Relaxed surfaces of Mo17O24 (R-3)

Miller indices refer to the conventional cell with roughly a = 10.7 Å, c = 14.9 Å. A slab's termination, or an adsorbate's site, needn't be the most stable one. Unless it was free, the lattice is the bulk crystal's, which may come from another functional.

A (0001) slab (34 Mo and 48 O atoms), relaxed in r2SCAN+U with the first 32 atoms held:
82
Lattice="10.5252 0 0 -5.2626 9.1151 0 0 0 24.7604" pbc="T T F"
O 6.112 1.617 9.751
O 3.607 3.014 9.751
O 6.069 4.484 9.751
O 0.806 1.644 9.886
O -1.625 3.038 9.853
O 0.874 4.45 9.911
O -1.846 6.133 9.911
O 3.444 6.188 9.853
O -4.242 7.595 9.886
O 0.972 7.647 9.911
O -1.819 9.004 9.853
O 3.436 8.991 9.886
Mo 2.636 1.531 10.928
Mo 7.881 1.518 10.928
Mo 5.27 6.067 10.928
Mo 5.263 3.038 11.114
Mo 0 6.077 11.133
Mo -0.008 3.049 11.319
Mo -2.619 7.597 11.319
Mo 2.626 7.584 11.319
O 4.291 1.468 12.337
O 7.108 2.982 12.337
O 4.389 4.665 12.337
O 1.827 0.124 12.362
O 7.081 0.111 12.394
O 9.505 1.52 12.362
O 1.818 2.927 12.394
O 6.888 6.077 12.394
O 4.456 7.471 12.362
O -0.807 4.631 12.497
O 1.656 6.101 12.497
O -0.849 7.498 12.497
Mo 0.019 0.034 5.285
Mo 2.586 1.533 6.799
Mo 7.906 1.477 6.806
Mo 5.286 6.106 6.811
O 4.467 1.428 7.265
O 7.054 3.158 7.263
O 4.261 4.525 7.267
O -0.765 1.435 7.397
O 1.762 3.155 7.356
O -3.417 6.012 7.358
O 4.402 7.741 7.387
O -3.635 9.062 7.397
O 1.65 9.065 7.357
O -0.879 4.581 7.54
O 1.737 6.065 7.537
O -0.855 7.586 7.538
Mo 5.264 3.036 8.343
Mo 0.015 3.007 8.496
Mo 0.001 6.077 8.51
Mo -2.666 7.599 8.495
Mo 2.652 7.626 8.494
Mo 5.237 0.022 8.651
Mo 7.886 4.528 8.652
Mo 2.658 4.567 8.653
Mo 0 0 8.768
Mo 5.262 9.114 13.479
Mo 2.604 4.547 13.595
Mo -2.625 4.586 13.594
Mo 0.026 9.092 13.597
Mo 5.261 3.038 13.738
Mo 2.61 1.489 13.755
Mo 7.927 1.517 13.751
Mo 5.248 6.109 13.753
Mo 0.002 6.079 13.905
O 6.117 1.529 14.709
O 3.526 3.05 14.711
O 6.141 4.535 14.708
O 8.893 0.051 14.842
O 3.612 0.048 14.891
O 0.859 1.374 14.86
O 8.677 3.104 14.889
O 3.501 5.96 14.892
O 6.021 7.682 14.86
O 1.001 4.589 14.982
O -1.789 5.954 14.983
O 0.799 7.688 14.981
Mo -0.027 3.008 15.436
Mo -2.646 7.632 15.433
Mo 2.679 7.58 15.455
Mo 5.212 9.106 16.962

A (0001) slab with CO added as an adsorbate (1 C, 34 Mo and 49 O atoms), relaxed in r2SCAN+U with the first 25 atoms held:
84
Lattice="10.5252 0 0 -5.2626 9.1151 0 0 0 24.7604" pbc="T T F"
Mo 0.019 0.034 5.292
Mo 2.586 1.533 6.806
Mo 7.906 1.477 6.812
Mo 5.286 6.106 6.818
O 4.467 1.428 7.272
O 7.054 3.158 7.269
O 4.261 4.525 7.274
O -0.765 1.435 7.403
O 1.762 3.155 7.362
O -3.417 6.012 7.365
O 4.402 7.741 7.393
O -3.635 9.062 7.404
O 1.65 9.065 7.363
O -0.879 4.581 7.546
O 1.737 6.065 7.543
O -0.855 7.586 7.545
Mo 5.264 3.036 8.349
Mo 0.015 3.007 8.503
Mo 0.001 6.077 8.516
Mo -2.666 7.599 8.501
Mo 2.652 7.626 8.5
Mo 5.237 0.022 8.657
Mo 7.886 4.528 8.659
Mo 2.658 4.567 8.66
Mo 0 0 8.775
O 6.122 1.626 9.763
O -1.681 3.04 9.848
O 3.614 2.998 9.762
O 6.053 4.482 9.767
O 3.472 6.14 9.844
O -1.79 9.052 9.843
O 0.874 1.568 9.901
O 0.873 4.516 9.867
O -1.787 6.1 9.866
O -4.341 7.576 9.898
O 0.916 7.611 9.864
O 3.466 9.093 9.901
Mo 2.688 1.527 10.947
Mo 7.856 1.563 10.944
Mo 5.246 6.029 10.939
Mo 0 6.075 11.072
Mo 0.004 3.049 11.229
Mo 5.261 3.03 11.158
Mo -2.626 7.595 11.226
Mo 2.624 7.594 11.227
O 1.815 0.06 12.298
O 7.032 0.056 12.314
O 4.388 1.499 12.328
O 9.566 1.546 12.297
O 1.8 2.994 12.311
O 7.016 3.052 12.332
O 4.385 4.561 12.314
O 6.959 6.07 12.314
O 4.412 7.527 12.286
O -0.819 4.627 12.407
O 1.668 6.095 12.403
O -0.851 7.508 12.399
Mo 0.008 0.009 13.388
Mo 2.631 4.542 13.514
Mo -2.63 4.585 13.52
Mo 0.012 9.083 13.522
Mo 2.673 1.529 13.629
Mo 7.875 1.547 13.611
Mo 5.24 6.06 13.605
Mo 0.011 6.082 13.818
O 8.867 0.088 14.701
O 0.902 1.378 14.744
O 6.008 7.648 14.713
O 3.589 0.068 14.802
O 6.145 1.401 14.797
O 3.46 3.065 14.766
O 8.659 3.076 14.795
O 6.218 4.673 14.816
O 3.539 5.965 14.797
O 0.988 4.594 14.896
O -1.766 5.978 14.898
O 0.809 7.663 14.911
Mo -0.009 2.992 15.301
Mo 5.349 3.047 15.286
Mo -2.675 7.63 15.321
Mo 2.699 7.602 15.329
Mo 5.172 9.03 16.918
C 5.273 3.006 17.209
O 5.233 2.976 18.367

A (0001) slab with CO added as an adsorbate (1 C, 34 Mo and 49 O atoms), relaxed in r2SCAN+U with the first 25 atoms held:
84
Lattice="10.5252 0 0 -5.2626 9.1151 0 0 0 24.7604" pbc="T T F"
Mo 0.019 0.034 5.292
Mo 2.586 1.533 6.806
Mo 7.906 1.477 6.812
Mo 5.286 6.106 6.818
O 4.467 1.428 7.272
O 7.054 3.158 7.269
O 4.261 4.525 7.274
O -0.765 1.435 7.403
O 1.762 3.155 7.362
O -3.417 6.012 7.365
O 4.402 7.741 7.393
O -3.635 9.062 7.404
O 1.65 9.065 7.363
O -0.879 4.581 7.546
O 1.737 6.065 7.543
O -0.855 7.586 7.545
Mo 5.264 3.036 8.349
Mo 0.015 3.007 8.503
Mo 0.001 6.077 8.516
Mo -2.666 7.599 8.501
Mo 2.652 7.626 8.5
Mo 5.237 0.022 8.657
Mo 7.886 4.528 8.659
Mo 2.658 4.567 8.66
Mo 0 0 8.775
O 6.123 1.629 9.788
O 3.638 3.008 9.791
O 6.048 4.464 9.796
O -1.798 9.066 9.841
O 0.869 1.571 9.891
O -1.691 3.027 9.851
O 0.876 4.521 9.864
O -1.783 6.09 9.854
O 3.466 6.145 9.857
O -4.356 7.564 9.876
O 0.916 7.619 9.863
O 3.471 9.093 9.892
Mo 2.651 1.53 10.945
Mo 7.883 1.53 10.973
Mo 5.248 6.052 10.952
Mo -0.002 6.084 11.074
Mo 5.276 3.018 11.161
Mo 0.002 3.054 11.23
Mo -2.639 7.579 11.209
Mo 2.621 7.614 11.239
O 1.753 0.036 12.222
O 9.616 1.532 12.299
O 1.771 2.994 12.328
O 6.976 6.054 12.285
O 4.418 7.596 12.27
O 7.057 0.048 12.374
O 4.347 1.47 12.371
O 7.075 2.994 12.41
O -0.785 4.638 12.415
O 4.376 4.574 12.355
O 1.626 6.154 12.429
O -0.893 7.482 12.398
Mo 0.041 0.011 13.42
Mo 2.573 4.576 13.527
Mo 2.559 1.467 13.639
Mo -2.595 4.641 13.566
Mo 5.296 6.143 13.618
Mo 0.005 9.029 13.571
Mo 7.981 1.474 13.712
Mo 5.257 3.02 13.761
Mo -0.06 6.104 13.844
O 3.442 3.022 14.62
O 6.148 4.586 14.63
O -4.275 7.641 14.597
O 6.161 1.462 14.652
O 3.502 0.026 14.752
O 0.866 1.409 14.836
O 8.683 3.094 14.821
O 3.556 5.987 14.766
O 8.977 0.052 14.924
O 0.989 4.659 14.938
O -1.811 5.99 14.964
O 0.779 7.663 14.973
Mo 2.668 7.563 15.35
Mo -0.01 3.069 15.361
Mo -2.546 7.672 15.696
Mo -5.109 8.918 16.547
C -1.306 7.674 17.36
O -0.689 7.642 18.321

A (0001) slab with CO added as an adsorbate (1 C, 34 Mo and 49 O atoms, net moment 2 μB), relaxed in r2SCAN+U with the first 25 atoms held:
84
Lattice="10.5252 0 0 -5.2626 9.1151 0 0 0 24.7604" pbc="T T F"
Mo 0.019 0.034 5.292
Mo 2.586 1.533 6.806
Mo 7.906 1.477 6.812
Mo 5.286 6.106 6.818
O 4.467 1.428 7.272
O 7.054 3.158 7.269
O 4.261 4.525 7.274
O -0.765 1.435 7.403
O 1.762 3.155 7.362
O -3.417 6.012 7.365
O 4.402 7.741 7.393
O -3.635 9.062 7.404
O 1.65 9.065 7.363
O -0.879 4.581 7.546
O 1.737 6.065 7.543
O -0.855 7.586 7.545
Mo 5.264 3.036 8.349
Mo 0.015 3.007 8.503
Mo 0.001 6.077 8.516
Mo -2.666 7.599 8.501
Mo 2.652 7.626 8.5
Mo 5.237 0.022 8.657
Mo 7.886 4.528 8.659
Mo 2.658 4.567 8.66
Mo 0 0 8.775
O 6.122 1.625 9.765
O -1.682 3.039 9.845
O 3.614 3.001 9.761
O 6.053 4.481 9.767
O 3.472 6.139 9.842
O -1.79 9.053 9.847
O 0.878 1.568 9.902
O 0.872 4.518 9.869
O -1.79 6.1 9.866
O -4.343 7.575 9.899
O 0.918 7.612 9.865
O 3.47 9.089 9.899
Mo 2.689 1.533 10.945
Mo 7.859 1.558 10.941
Mo 5.243 6.026 10.942
Mo -0.004 6.077 11.072
Mo 0.001 3.049 11.229
Mo 5.261 3.033 11.16
Mo -2.629 7.592 11.227
Mo 2.63 7.593 11.227
O 1.824 0.067 12.3
O 7.041 0.052 12.315
O 4.389 1.512 12.342
O 9.572 1.537 12.291
O 1.794 2.998 12.313
O 7.021 3.031 12.329
O 4.371 4.558 12.312
O 6.959 6.06 12.307
O 4.413 7.521 12.292
O -0.819 4.628 12.406
O 1.661 6.103 12.403
O -0.855 7.513 12.401
Mo -5.253 9.11 13.385
Mo 2.613 4.561 13.508
Mo 7.881 4.571 13.518
Mo 0.02 9.086 13.514
Mo 2.664 1.535 13.631
Mo 7.896 1.538 13.619
Mo 5.249 6.033 13.613
Mo -0.006 6.08 13.819
O 8.889 0.082 14.72
O 0.899 1.379 14.736
O 6.019 7.635 14.716
O 3.599 0.084 14.798
O 6.212 1.39 14.822
O 3.397 3.087 14.805
O 8.669 3.07 14.792
O 6.175 4.591 14.761
O 3.531 5.97 14.791
O 0.981 4.604 14.901
O -1.78 5.968 14.903
O 0.8 7.665 14.906
Mo 5.249 2.948 15.277
Mo -0.01 2.997 15.314
Mo -2.663 7.636 15.319
Mo 2.692 7.605 15.331
Mo 5.215 9.101 16.822
C 5.271 3.009 17.203
O 5.283 3.045 18.359

A (0001) slab with CO added as an adsorbate (1 C, 34 Mo and 49 O atoms), relaxed in r2SCAN+U with the first 25 atoms held:
84
Lattice="10.5252 0 0 -5.2626 9.1151 0 0 0 24.7604" pbc="T T F"
Mo 0.019 0.034 5.292
Mo 2.586 1.533 6.806
Mo 7.906 1.477 6.812
Mo 5.286 6.106 6.818
O 4.467 1.428 7.272
O 7.054 3.158 7.269
O 4.261 4.525 7.274
O -0.765 1.435 7.403
O 1.762 3.155 7.362
O -3.417 6.012 7.365
O 4.402 7.741 7.393
O -3.635 9.062 7.404
O 1.65 9.065 7.363
O -0.879 4.581 7.546
O 1.737 6.065 7.543
O -0.855 7.586 7.545
Mo 5.264 3.036 8.349
Mo 0.015 3.007 8.503
Mo 0.001 6.077 8.516
Mo -2.666 7.599 8.501
Mo 2.652 7.626 8.5
Mo 5.237 0.022 8.657
Mo 7.886 4.528 8.659
Mo 2.658 4.567 8.66
Mo 0 0 8.775
O 6.117 1.63 9.789
O 3.634 3.003 9.792
O 6.045 4.463 9.802
O -1.797 9.064 9.841
O 0.874 1.573 9.894
O -1.689 3.03 9.854
O 0.881 4.52 9.86
O -1.783 6.091 9.858
O 3.467 6.143 9.853
O -4.359 7.565 9.878
O 0.918 7.619 9.86
O 3.47 9.097 9.889
Mo 2.656 1.525 10.952
Mo 7.876 1.532 10.968
Mo 5.244 6.054 10.955
Mo 0.006 6.079 11.072
Mo 5.268 3.015 11.165
Mo 0.011 3.063 11.232
Mo -2.641 7.582 11.208
Mo 2.622 7.614 11.234
O 1.739 0.028 12.233
O 9.613 1.533 12.28
O 1.782 2.996 12.324
O 6.955 6.08 12.305
O 4.411 7.593 12.282
O 7.062 0.044 12.374
O 4.358 1.451 12.381
O 7.066 3 12.406
O -0.776 4.648 12.42
O 4.373 4.582 12.361
O 1.646 6.149 12.416
O -0.884 7.481 12.377
Mo 0.012 0.029 13.396
Mo 2.557 4.574 13.542
Mo 2.563 1.459 13.636
Mo -2.595 4.655 13.558
Mo 5.268 6.134 13.638
Mo 0.01 8.994 13.577
Mo 7.972 1.488 13.697
Mo 5.255 3.018 13.765
Mo -0.027 6.125 13.838
O 6.159 1.453 14.637
O 3.441 3.015 14.619
O 6.144 4.588 14.637
O 3.509 0.009 14.746
O 0.812 1.537 14.729
O 6.109 7.646 14.735
O 8.666 3.105 14.809
O 3.534 5.992 14.785
O 8.957 0.066 14.913
O 0.98 4.653 14.948
O -1.814 6.096 14.878
O 0.787 7.668 15.013
Mo 2.673 7.563 15.424
Mo -0.082 3.125 15.498
Mo -2.671 7.711 15.716
Mo 0.188 0.039 16.299
C -3.056 8.765 17.428
O 2.473 0.051 18.499

A (0001) slab (34 Mo and 48 O atoms), relaxed in r2SCAN+U with the first 25 atoms held:
82
Lattice="10.5252 0 0 -5.2626 9.1151 0 0 0 24.7604" pbc="T T F"
Mo 0.019 0.034 5.292
Mo 2.586 1.533 6.806
Mo 7.906 1.477 6.812
Mo 5.286 6.106 6.818
O 4.467 1.428 7.272
O 7.054 3.158 7.269
O 4.261 4.525 7.274
O -0.765 1.435 7.403
O 1.762 3.155 7.362
O -3.417 6.012 7.365
O 4.402 7.741 7.393
O -3.635 9.062 7.404
O 1.65 9.065 7.363
O -0.879 4.581 7.546
O 1.737 6.065 7.543
O -0.855 7.586 7.545
Mo 5.264 3.036 8.349
Mo 0.015 3.007 8.503
Mo 0.001 6.077 8.516
Mo -2.666 7.599 8.501
Mo 2.652 7.626 8.5
Mo 5.237 0.022 8.657
Mo 7.886 4.528 8.659
Mo 2.658 4.567 8.66
Mo 0 0 8.775
O 6.117 1.638 9.792
O 3.625 2.999 9.79
O 6.047 4.475 9.792
O 0.878 1.563 9.888
O -1.683 3.034 9.85
O 0.879 4.522 9.862
O -1.787 6.092 9.86
O 3.476 6.141 9.851
O -4.348 7.572 9.888
O 0.911 7.617 9.858
O -1.795 9.056 9.85
O 3.469 9.094 9.889
Mo 2.652 1.518 10.96
Mo 7.885 1.539 10.961
Mo 5.25 6.059 10.96
Mo 0 6.079 11.073
Mo 0.017 3.046 11.226
Mo 5.263 3.037 11.156
Mo -2.635 7.578 11.225
Mo 2.617 7.608 11.227
O 1.76 0.018 12.27
O 7.053 0.049 12.341
O 9.63 1.518 12.271
O 1.778 2.983 12.339
O 6.957 6.085 12.34
O 4.397 7.584 12.272
O 4.357 1.481 12.372
O 7.062 3.038 12.37
O -0.766 4.626 12.413
O 4.366 4.598 12.368
O 1.641 6.141 12.417
O -0.877 7.469 12.414
Mo -0.001 0.002 13.436
Mo -2.576 4.622 13.555
Mo 2.554 4.572 13.553
Mo 0.029 9.036 13.557
Mo 2.572 1.467 13.656
Mo 7.967 1.497 13.655
Mo 5.247 6.152 13.653
Mo 5.261 3.038 13.756
Mo -0.003 6.08 13.844
O 6.172 1.481 14.629
O 3.456 3.028 14.631
O 6.157 4.605 14.626
O 3.584 0.055 14.803
O 8.891 0.059 14.805
O 0.864 1.38 14.813
O 8.69 3.079 14.802
O 3.518 5.982 14.803
O 6.024 7.674 14.806
O 0.974 4.607 14.963
O -1.765 5.973 14.971
O 0.794 7.656 14.966
Mo -0.025 3.008 15.404
Mo -2.649 7.64 15.405
Mo 2.679 7.585 15.411
Mo 5.249 9.095 16.899

A (0001) slab with H2O added as an adsorbate (2 H, 34 Mo and 49 O atoms, net moment 2 μB), relaxed in r2SCAN+U with the first 25 atoms held:
85
Lattice="10.5252 0 0 -5.2626 9.1151 0 0 0 24.7604" pbc="T T F"
Mo 0.019 0.034 5.292
Mo 2.586 1.533 6.806
Mo 7.906 1.477 6.812
Mo 5.286 6.106 6.818
O 4.467 1.428 7.272
O 7.054 3.158 7.269
O 4.261 4.525 7.274
O -0.765 1.435 7.403
O 1.762 3.155 7.362
O -3.417 6.012 7.365
O 4.402 7.741 7.393
O -3.635 9.062 7.404
O 1.65 9.065 7.363
O -0.879 4.581 7.546
O 1.737 6.065 7.543
O -0.855 7.586 7.545
Mo 5.264 3.036 8.349
Mo 0.015 3.007 8.503
Mo 0.001 6.077 8.516
Mo -2.666 7.599 8.501
Mo 2.652 7.626 8.5
Mo 5.237 0.022 8.657
Mo 7.886 4.528 8.659
Mo 2.658 4.567 8.66
Mo 0 0 8.775
O 6.124 1.628 9.766
O -1.678 3.039 9.847
O 3.615 3.001 9.763
O 6.054 4.487 9.765
O 3.471 6.142 9.844
O -1.79 9.043 9.846
O 0.873 1.564 9.896
O 0.872 4.522 9.87
O -1.792 6.102 9.868
O -4.342 7.578 9.9
O 0.916 7.615 9.865
O 3.47 9.083 9.899
Mo 2.685 1.524 10.934
Mo 7.865 1.555 10.944
Mo 5.244 6.029 10.94
Mo -0.006 6.084 11.073
Mo 0.009 3.042 11.226
Mo 5.267 3.037 11.166
Mo -2.633 7.591 11.233
Mo 2.622 7.595 11.229
O 1.831 0.069 12.319
O 7.03 0.054 12.319
O 4.384 1.491 12.286
O 9.583 1.536 12.287
O 1.808 2.987 12.312
O 7.042 3.036 12.311
O 4.361 4.573 12.3
O 6.953 6.058 12.326
O 4.405 7.518 12.299
O -0.813 4.621 12.399
O 1.653 6.109 12.413
O -0.865 7.515 12.414
Mo -0.002 0.001 13.381
Mo 5.277 0.009 13.519
Mo 2.613 4.549 13.514
Mo -2.623 4.556 13.518
Mo 7.882 1.544 13.622
Mo 2.701 1.555 13.633
Mo 5.226 6.032 13.618
Mo -0.014 6.074 13.817
O 0.914 1.406 14.694
O 6.179 4.568 14.741
O 5.992 7.639 14.744
O 8.897 0.096 14.753
O 6.225 1.375 14.819
O 3.394 3.108 14.833
O 8.667 3.067 14.808
O 3.515 5.979 14.799
O 3.617 0.1 14.889
O 0.976 4.603 14.901
O -1.783 5.941 14.934
O 0.771 7.67 14.9
Mo -0.012 2.997 15.321
Mo 5.268 3.003 15.33
Mo -2.671 7.611 15.258
Mo 2.659 7.623 15.296
H 4.158 0.871 16.33
Mo 0.098 0.076 16.704
O 4.538 1.601 16.889
H 3.807 1.951 17.411

A (0001) slab with H2O added as an adsorbate (2 H, 34 Mo and 49 O atoms, net moment 2 μB), relaxed in r2SCAN+U with the first 25 atoms held:
85
Lattice="10.5252 0 0 -5.2626 9.1151 0 0 0 24.7604" pbc="T T F"
Mo 0.019 0.034 5.292
Mo 2.586 1.533 6.806
Mo 7.906 1.477 6.812
Mo 5.286 6.106 6.818
O 4.467 1.428 7.272
O 7.054 3.158 7.269
O 4.261 4.525 7.274
O -0.765 1.435 7.403
O 1.762 3.155 7.362
O -3.417 6.012 7.365
O 4.402 7.741 7.393
O -3.635 9.062 7.404
O 1.65 9.065 7.363
O -0.879 4.581 7.546
O 1.737 6.065 7.543
O -0.855 7.586 7.545
Mo 5.264 3.036 8.349
Mo 0.015 3.007 8.503
Mo 0.001 6.077 8.516
Mo -2.666 7.599 8.501
Mo 2.652 7.626 8.5
Mo 5.237 0.022 8.657
Mo 7.886 4.528 8.659
Mo 2.658 4.567 8.66
Mo 0 0 8.775
O 6.127 1.626 9.76
O -1.674 3.04 9.848
O 3.609 2.994 9.758
O 6.05 4.492 9.762
O 3.465 6.144 9.846
O -1.79 9.044 9.848
O 0.875 1.564 9.899
O 0.872 4.518 9.87
O -1.789 6.101 9.869
O -4.338 7.582 9.903
O 0.914 7.615 9.863
O 3.472 9.084 9.899
Mo 2.687 1.523 10.939
Mo 7.864 1.558 10.939
Mo 5.239 6.036 10.94
Mo -0.001 6.079 11.075
Mo 0.011 3.042 11.23
Mo 5.262 3.037 11.154
Mo -2.628 7.588 11.235
Mo 2.618 7.599 11.229
O 1.816 0.062 12.313
O 7.026 0.064 12.316
O 4.392 1.505 12.304
O 9.569 1.541 12.3
O 1.815 2.996 12.311
O 7.03 3.036 12.296
O 4.368 4.568 12.29
O 6.953 6.054 12.316
O 4.394 7.527 12.3
O -0.8 4.619 12.408
O 1.661 6.105 12.414
O -0.855 7.505 12.421
Mo 10.516 0.003 13.374
Mo 5.278 0.011 13.519
Mo 2.642 4.55 13.519
Mo 7.881 4.545 13.511
Mo 2.697 1.549 13.618
Mo 7.855 1.564 13.624
Mo 5.231 6.016 13.61
Mo 0.004 6.064 13.822
O 0.912 1.418 14.695
O 6.174 4.557 14.702
O 5.981 7.635 14.746
O 8.874 0.102 14.753
O 6.149 1.455 14.773
O 3.476 3.094 14.759
O 8.637 3.071 14.835
O 3.535 5.957 14.832
O 3.598 0.076 14.853
O 1.003 4.595 14.915
O -1.773 5.917 14.93
O 0.775 7.674 14.907
Mo -2.674 7.579 15.233
Mo -0.032 3.012 15.308
Mo 2.665 7.602 15.29
Mo 5.264 3.014 15.558
H 4.084 0.787 16.264
Mo 0.06 0.076 16.6
O 4.398 1.454 16.934
H 3.61 1.693 17.436

A (0001) slab (34 Mo and 48 O atoms), relaxed in r2SCAN+U with the first 25 atoms held:
82
Lattice="10.5252 0 0 -5.2626 9.1151 0 0 0 24.7604" pbc="T T F"
Mo 0.019 0.034 5.292
Mo 2.586 1.533 6.806
Mo 7.906 1.477 6.812
Mo 5.286 6.106 6.818
O 4.467 1.428 7.272
O 7.054 3.158 7.269
O 4.261 4.525 7.274
O -0.765 1.435 7.403
O 1.762 3.155 7.362
O -3.417 6.012 7.365
O 4.402 7.741 7.393
O -3.635 9.062 7.404
O 1.65 9.065 7.363
O -0.879 4.581 7.546
O 1.737 6.065 7.543
O -0.855 7.586 7.545
Mo 5.264 3.036 8.349
Mo 0.015 3.007 8.503
Mo 0.001 6.077 8.516
Mo -2.666 7.599 8.501
Mo 2.652 7.626 8.5
Mo 5.237 0.022 8.657
Mo 7.886 4.528 8.659
Mo 2.658 4.567 8.66
Mo 0 0 8.775
O 6.122 1.628 9.766
O -1.682 3.039 9.844
O 3.616 3 9.764
O 6.054 4.484 9.768
O 3.472 6.14 9.843
O -1.792 9.053 9.843
O 0.871 1.568 9.899
O 0.872 4.516 9.868
O -1.786 6.101 9.866
O -4.341 7.576 9.9
O 0.917 7.612 9.864
O 3.467 9.087 9.902
Mo 2.684 1.529 10.94
Mo 7.86 1.561 10.943
Mo 5.244 6.027 10.941
Mo 0.002 6.077 11.072
Mo 0 3.046 11.227
Mo 5.264 3.035 11.166
Mo -2.625 7.593 11.226
Mo 2.625 7.59 11.228
O 1.817 0.063 12.298
O 7.041 0.055 12.315
O 4.381 1.496 12.308
O 9.569 1.54 12.296
O 1.793 3.002 12.31
O 7.031 3.042 12.329
O 4.373 4.568 12.312
O 6.964 6.064 12.311
O 4.409 7.521 12.293
O -0.817 4.625 12.404
O 1.669 6.09 12.408
O -0.85 7.511 12.402
Mo 0.002 0 13.383
Mo 2.622 4.543 13.525
Mo -2.629 4.579 13.523
Mo 0.021 9.099 13.516
Mo 2.665 1.539 13.617
Mo 7.882 1.543 13.621
Mo 5.255 6.047 13.608
Mo -0.003 6.077 13.816
O 8.88 0.083 14.73
O 0.901 1.388 14.727
O 6.02 7.643 14.72
O 3.6 0.093 14.799
O 6.181 1.396 14.819
O 3.381 3.062 14.846
O 8.665 3.072 14.803
O 6.208 4.639 14.809
O 3.543 5.961 14.801
O 0.984 4.605 14.907
O -1.773 5.971 14.912
O 0.792 7.663 14.905
Mo 5.266 3.018 15.21
Mo -0.012 3 15.314
Mo -2.652 7.645 15.311
Mo 2.681 7.595 15.315
Mo 5.27 9.094 16.758
